Relaxed structures from a DFT study of Hf in place of Zr at the 180° domain wall on (010) in polar orthorhombic (Pca21) ZrO2

They can include metastable forms and reference structures, such as a clean host or a free molecule. Learned potentials proposed many of the starting structures, and made any amorphous part.

The defect with the wall at one place (HfO112Zr55), relaxed in r2SCAN+rVV10:
168
Lattice="5.0826 5.2714 0 -5.0826 5.2714 0 0.0007 0.0002 35.3542" pbc="T T T"
O -1.226 1.376 0.218
O -3.767 6.531 0.218
O 1.315 6.531 0.218
O -1.226 6.647 0.218
Zr 0.074 2.811 1.162
Zr -2.467 5.096 1.162
Zr 2.615 5.096 1.162
Zr 0.074 8.082 1.162
O -3.117 3.309 2.133
O 1.965 3.31 2.133
O -0.576 4.598 2.133
O -0.576 9.869 2.133
O -0.563 1.96 2.9
O -3.105 5.947 2.9
O 1.978 5.947 2.9
O -0.564 7.231 2.9
Zr 0.1 0.168 3.869
Zr 0.1 5.439 3.869
Zr -2.441 7.739 3.869
Zr 2.641 7.739 3.869
O -1.168 3.867 4.845
O -3.709 4.04 4.845
O 1.374 4.04 4.845
O -1.168 9.139 4.845
O -1.168 1.229 5.244
O -1.168 6.5 5.244
O -3.71 6.678 5.244
O 1.373 6.678 5.244
Zr 0.096 2.8 6.221
Zr -2.446 5.107 6.221
Zr 2.637 5.107 6.221
Zr 0.096 8.072 6.221
O -3.139 3.331 7.214
O 1.944 3.331 7.214
O -0.598 4.576 7.214
O -0.598 9.848 7.214
O -0.595 1.941 7.933
O -3.136 5.966 7.933
O 1.946 5.966 7.933
O -0.595 7.212 7.933
Zr 0.1 0.163 8.925
Zr 0.1 5.434 8.925
Zr -2.442 7.744 8.925
Zr 2.641 7.744 8.925
O -1.164 3.859 9.91
O -3.706 4.048 9.91
O 1.377 4.048 9.91
O -1.164 9.131 9.91
O -1.165 1.223 10.298
O -1.165 6.495 10.298
O -3.706 6.684 10.297
O 1.377 6.684 10.298
Zr 0.1 2.799 11.283
Zr -2.442 5.109 11.283
Zr 2.641 5.109 11.283
Zr 0.099 8.07 11.283
O -3.14 3.333 12.278
O 1.943 3.332 12.278
O -0.598 4.575 12.278
O -0.599 9.846 12.278
O -0.599 1.939 12.991
O -3.14 5.969 12.991
O 1.943 5.968 12.991
O -0.598 7.211 12.992
Zr 0.1 0.163 13.985
Zr 0.1 5.434 13.987
Zr -2.441 7.745 13.987
Zr 2.64 7.744 13.987
O -1.163 3.858 14.971
O -3.705 4.05 14.971
O 1.378 4.048 14.973
O -1.163 9.131 14.974
O -1.163 1.223 15.359
O -1.165 6.494 15.359
O -3.706 6.684 15.357
O 1.377 6.683 15.359
Zr 0.099 2.797 16.343
Zr -2.443 5.109 16.345
Zr 2.646 5.108 16.346
Zr 0.1 8.072 16.346
O -3.13 3.323 17.329
O 1.947 3.328 17.334
O -0.598 4.572 17.338
O -0.589 9.846 17.345
O -0.606 7.205 18.049
O -0.594 1.93 18.056
O -3.155 5.96 18.054
O 1.938 5.965 18.052
Hf 0.098 0.171 19.048
Zr 0.093 5.436 19.045
Zr -2.448 7.743 19.044
Zr 2.637 7.741 19.043
O -1.172 3.864 20.021
O -3.718 4.047 20.009
O 1.371 4.041 20.019
O -1.166 9.145 20.009
O -1.167 1.226 20.413
O -1.172 6.507 20.421
O -3.718 6.67 20.414
O 1.371 6.676 20.419
Zr 0.098 2.804 21.395
Zr -2.446 5.102 21.392
Zr 2.64 5.105 21.391
Zr 0.096 8.079 21.39
O -3.106 3.311 22.357
O 1.979 3.309 22.359
O -0.565 4.597 22.361
O -0.565 9.868 22.362
O -0.578 1.962 23.128
O -3.119 5.945 23.128
O 1.965 5.945 23.128
O -0.575 7.235 23.129
Zr 0.072 0.176 24.1
Zr 0.073 5.448 24.098
Zr -2.467 7.732 24.098
Zr 2.613 7.732 24.099
O 1.315 3.896 25.041
O -1.227 4.011 25.042
O 3.856 4.012 25.043
O 1.314 9.167 25.041
O -1.2 1.261 25.483
O -1.199 6.531 25.483
O -3.741 6.648 25.483
O 1.342 6.648 25.483
Zr 0.042 2.812 26.426
Zr -2.499 5.096 26.427
Zr 2.583 5.096 26.427
Zr 0.042 8.083 26.427
O -1.852 3.308 27.395
O -4.394 4.6 27.395
O 0.689 4.6 27.395
O -1.852 8.579 27.395
O 0.679 1.962 28.167
O -1.862 5.946 28.167
O 3.221 5.946 28.167
O 0.679 7.233 28.167
Zr 0.021 0.17 29.134
Zr 0.021 5.442 29.134
Zr -2.521 7.738 29.134
Zr 2.562 7.738 29.134
O 1.289 3.874 30.101
O -1.252 4.034 30.101
O 3.83 4.034 30.101
O 1.289 9.146 30.101
O -1.252 1.398 30.513
O -3.794 6.51 30.514
O 1.289 6.51 30.514
O -1.252 6.669 30.514
Zr 0.021 2.806 31.481
Zr -2.52 5.102 31.48
Zr 2.562 5.102 31.481
Zr 0.021 8.077 31.481
O -1.861 3.31 32.447
O -4.403 4.598 32.448
O 0.68 4.598 32.447
O -1.861 8.582 32.448
O 0.69 1.964 33.219
O -1.851 5.943 33.219
O 3.232 5.944 33.219
O 0.69 7.236 33.219
Zr 0.044 0.176 34.188
Zr 0.043 5.447 34.188
Zr -2.498 7.731 34.188
Zr 2.585 7.731 34.188
O -1.198 3.895 35.131
O -3.739 4.012 35.131
O 1.344 4.012 35.131
O -1.198 9.167 35.131
